Relaxed structures from a DFT study of the (31-41) twin boundary in hcp Zr

They can include metastable forms and reference structures, such as a clean host or a free molecule. Learned potentials proposed many of the starting structures, and made any amorphous part.

One form of the boundary (Zr68), relaxed in r2SCAN:
68
Lattice="6.0905 0 0 -0.039 10.0138 0 0 0 26.2915" pbc="T T T"
Zr 0.581 0.309 0.103
Zr 1.044 5.635 0.615
Zr 2.459 2.683 0.927
Zr 2.826 8.584 1.308
Zr 4.025 5.663 1.791
Zr -0.009 7.868 2.396
Zr 4.745 0.775 2.595
Zr 0.164 3.667 2.698
Zr 1.714 0.782 3.504
Zr 3.442 3.275 3.73
Zr 3.423 8.282 4.054
Zr 1.694 5.789 4.28
Zr 0.145 8.674 5.085
Zr 4.726 5.782 5.189
Zr 0.011 2.862 5.388
Zr 4.044 0.656 5.992
Zr 2.845 3.577 6.476
Zr 2.44 7.69 6.857
Zr 1.063 0.628 7.169
Zr 0.562 5.316 7.681
Zr 5.335 8.195 7.869
Zr 5.046 2.611 8.434
Zr 3.62 5.5 8.686
Zr 3.249 9.983 9.216
Zr 1.958 2.869 9.376
Zr 1.486 7.408 9.949
Zr 0.208 0.29 10.222
Zr 5.864 4.717 10.707
Zr 4.546 7.613 10.98
Zr 4.113 2.138 11.554
Zr 2.783 5.038 11.714
Zr 2.412 9.52 12.244
Zr 1.025 2.396 12.495
Zr 0.697 6.826 13.061
Zr 5.47 9.705 13.249
Zr 5.008 4.379 13.761
Zr 3.592 7.33 14.073
Zr 3.226 1.43 14.454
Zr 2.027 4.351 14.937
Zr 6.061 2.145 15.542
Zr 1.306 9.239 15.741
Zr 5.887 6.347 15.844
Zr 4.338 9.232 16.65
Zr 2.609 6.739 16.876
Zr 2.629 1.732 17.2
Zr 4.357 4.225 17.426
Zr 5.907 1.34 18.231
Zr 1.326 4.232 18.335
Zr 6.041 7.152 18.533
Zr 2.007 9.358 19.138
Zr 3.206 6.437 19.622
Zr 3.612 2.323 20.003
Zr 4.988 9.386 20.314
Zr 5.49 4.698 20.827
Zr 0.716 1.819 21.014
Zr 1.005 7.403 21.58
Zr 2.431 4.513 21.832
Zr 2.802 0.031 22.362
Zr 4.094 7.145 22.521
Zr 4.565 2.606 23.095
Zr 5.844 9.724 23.368
Zr 0.188 5.297 23.853
Zr 1.506 2.401 24.126
Zr 1.939 7.876 24.7
Zr 3.269 4.976 24.859
Zr 3.64 0.493 25.389
Zr 5.027 7.618 25.641
Zr 5.355 3.188 26.207

One form of the boundary (Zr68), relaxed in r2SCAN:
68
Lattice="6.0905 0 0 -0.039 10.0138 0 0 0 26.3771" pbc="T T T"
Zr 3.818 5.601 0.173
Zr 5.352 2.74 0.559
Zr 5.565 8.367 1.036
Zr 0.736 5.472 1.136
Zr 1.395 0.676 1.972
Zr 2.675 7.593 2.128
Zr 2.968 3.811 2.393
Zr 4.407 0.74 2.752
Zr 0.157 2.889 3.618
Zr 4.983 5.788 3.788
Zr 0.296 8.572 3.871
Zr 3.341 8.572 4.702
Zr 1.938 5.788 4.785
Zr 3.202 2.889 4.955
Zr 1.362 0.74 5.821
Zr 6.014 3.811 6.18
Zr 5.721 7.593 6.445
Zr 4.44 0.676 6.6
Zr 3.781 5.472 7.436
Zr 2.52 8.367 7.537
Zr 2.307 2.74 8.014
Zr 0.772 5.601 8.399
Zr 0.407 0.089 8.903
Zr 5.267 2.983 8.977
Zr 4.758 7.566 9.623
Zr 3.447 0.427 9.815
Zr 3.054 4.789 10.388
Zr 1.735 7.736 10.567
Zr 1.272 2.278 11.194
Zr 6.043 5.225 11.373
Zr 5.649 9.587 11.946
Zr 4.339 2.448 12.138
Zr 3.83 7.031 12.784
Zr 2.6 9.925 12.858
Zr 2.234 4.413 13.362
Zr 0.699 7.274 13.747
Zr 0.487 1.647 14.224
Zr 5.316 4.542 14.325
Zr 4.656 9.338 15.161
Zr 3.376 2.42 15.316
Zr 3.083 6.203 15.581
Zr 1.645 9.274 15.94
Zr 5.894 7.125 16.806
Zr 1.069 4.226 16.976
Zr 5.756 1.442 17.059
Zr 2.711 1.442 17.89
Zr 4.114 4.226 17.973
Zr 2.849 7.125 18.143
Zr 4.69 9.274 19.009
Zr 0.038 6.203 19.368
Zr 0.331 2.42 19.633
Zr 1.611 9.338 19.789
Zr 2.271 4.542 20.625
Zr 3.532 1.647 20.725
Zr 3.744 7.274 21.202
Zr 5.279 4.413 21.588
Zr 5.645 9.925 22.091
Zr 0.785 7.031 22.166
Zr 1.294 2.448 22.812
Zr 2.604 9.587 23.004
Zr 2.998 5.225 23.577
Zr 4.317 2.278 23.756
Zr 4.78 7.736 24.382
Zr 0.009 4.789 24.561
Zr 0.402 0.427 25.134
Zr 1.712 7.566 25.326
Zr 3.452 0.089 26.047
Zr 2.221 2.983 25.972

The cleaved cell (Zr68, net moment 2.3 μB), relaxed in r2SCAN:
68
Lattice="6.0905 0 0 -0.039 10.0138 0 0 0 39.3771" pbc="T T F"
Zr 3.692 3.738 7.094
Zr 2.76 6.726 7.247
Zr 2.151 1.27 7.695
Zr 0.797 4.17 7.803
Zr 0.284 8.387 8.388
Zr 5.18 1.461 8.568
Zr 4.763 5.911 9.297
Zr 3.337 8.758 9.282
Zr 2.949 3.218 9.983
Zr 1.727 6.156 10.067
Zr 1.248 0.571 10.692
Zr 6.032 3.499 10.849
Zr 5.598 8.005 11.444
Zr 4.318 0.878 11.608
Zr 3.848 5.348 12.286
Zr 2.556 8.264 12.404
Zr 2.126 2.7 13.008
Zr 0.792 5.622 13.141
Zr 0.391 0.061 13.788
Zr 5.189 2.97 13.915
Zr 4.734 7.484 14.571
Zr 3.446 0.356 14.717
Zr 2.996 4.783 15.3
Zr 1.695 7.701 15.477
Zr 1.243 2.197 16.121
Zr 6.022 5.133 16.236
Zr 5.625 9.545 16.873
Zr 4.306 2.41 17.044
Zr 3.812 6.958 17.685
Zr 2.575 9.855 17.777
Zr 2.191 4.361 18.285
Zr 0.674 7.212 18.64
Zr 0.459 1.596 19.146
Zr 5.286 4.487 19.229
Zr 4.632 9.274 20.079
Zr 3.35 2.352 20.216
Zr 3.06 6.149 20.489
Zr 1.617 9.208 20.847
Zr 5.875 7.064 21.715
Zr 1.041 4.164 21.886
Zr 5.725 1.378 21.971
Zr 2.674 1.382 22.788
Zr 4.085 4.155 22.881
Zr 2.822 7.051 23.062
Zr 4.661 9.222 23.922
Zr -0.018 6.153 24.264
Zr 0.304 2.348 24.56
Zr 1.584 9.278 24.678
Zr 2.223 4.517 25.531
Zr 3.482 1.615 25.625
Zr 3.715 7.246 26.163
Zr 5.209 4.36 26.473
Zr 5.613 9.891 26.982
Zr 0.756 6.978 27.051
Zr 1.264 2.462 27.743
Zr 2.567 9.605 27.913
Zr 2.968 5.139 28.529
Zr 4.274 2.188 28.682
Zr 4.759 7.747 29.279
Zr 6.001 4.81 29.42
Zr 0.324 0.355 30.066
Zr 1.705 7.531 30.056
Zr 2.14 3.063 30.809
Zr 3.322 9.992 30.972
Zr 3.835 5.78 31.556
Zr 5.199 2.868 31.688
Zr 5.798 8.34 32.104
Zr 0.65 5.352 32.283

The cleaved cell (Zr68, net moment 2.2 μB), relaxed in r2SCAN:
68
Lattice="6.0905 0 0 -0.039 10.0138 0 0 0 39.3771" pbc="T T F"
Zr 0.241 8.541 7.108
Zr 5.438 1.508 7.263
Zr 4.79 6.072 7.704
Zr 3.435 8.967 7.821
Zr 2.965 3.163 8.398
Zr 1.729 6.257 8.584
Zr 1.348 0.694 9.319
Zr 6.019 3.545 9.291
Zr 5.592 8.018 9.995
Zr 4.407 0.933 10.088
Zr 3.89 5.366 10.699
Zr 2.588 8.294 10.869
Zr 2.194 2.793 11.455
Zr 0.861 5.69 11.626
Zr 0.444 0.116 12.306
Zr 5.252 3.029 12.402
Zr 4.759 7.517 13.035
Zr 3.486 0.412 13.164
Zr 3.056 4.84 13.76
Zr 1.733 7.753 13.956
Zr 1.316 2.252 14.593
Zr -0.006 5.178 14.701
Zr 5.662 9.589 15.353
Zr 4.377 2.461 15.507
Zr 3.869 6.996 16.148
Zr 2.622 9.897 16.245
Zr 2.251 4.402 16.756
Zr 0.735 7.26 17.109
Zr 0.514 1.636 17.629
Zr 5.346 4.531 17.704
Zr 4.679 9.302 18.562
Zr 3.418 2.383 18.676
Zr 3.116 6.188 18.956
Zr 1.667 9.25 19.335
Zr 5.934 7.083 20.188
Zr 5.776 1.418 20.45
Zr 1.107 4.195 20.352
Zr 2.723 1.428 21.258
Zr 4.156 4.2 21.348
Zr 2.897 7.082 21.518
Zr 4.694 9.256 22.361
Zr 0.086 6.184 22.748
Zr 0.368 2.384 23.037
Zr 1.619 9.294 23.129
Zr 2.316 4.528 24.008
Zr 3.536 1.621 24.081
Zr 3.795 7.265 24.594
Zr 5.311 4.405 24.952
Zr 5.68 9.905 25.458
Zr 0.834 6.994 25.568
Zr 1.324 2.469 26.229
Zr 2.624 9.574 26.355
Zr 3.068 5.194 26.986
Zr 4.359 2.246 27.087
Zr 4.802 7.771 27.753
Zr 0.048 4.869 27.962
Zr 0.46 0.394 28.507
Zr 1.728 7.484 28.694
Zr 2.275 3.042 29.332
Zr 3.462 0.09 29.381
Zr 5.297 2.794 30.095
Zr 3.871 5.656 30.089
Zr 5.675 8.375 30.799
Zr 0.825 5.278 30.998
Zr 1.34 1.054 31.568
Zr 2.652 8.162 31.69
Zr 3.304 3.634 32.143
Zr 4.23 0.635 32.269
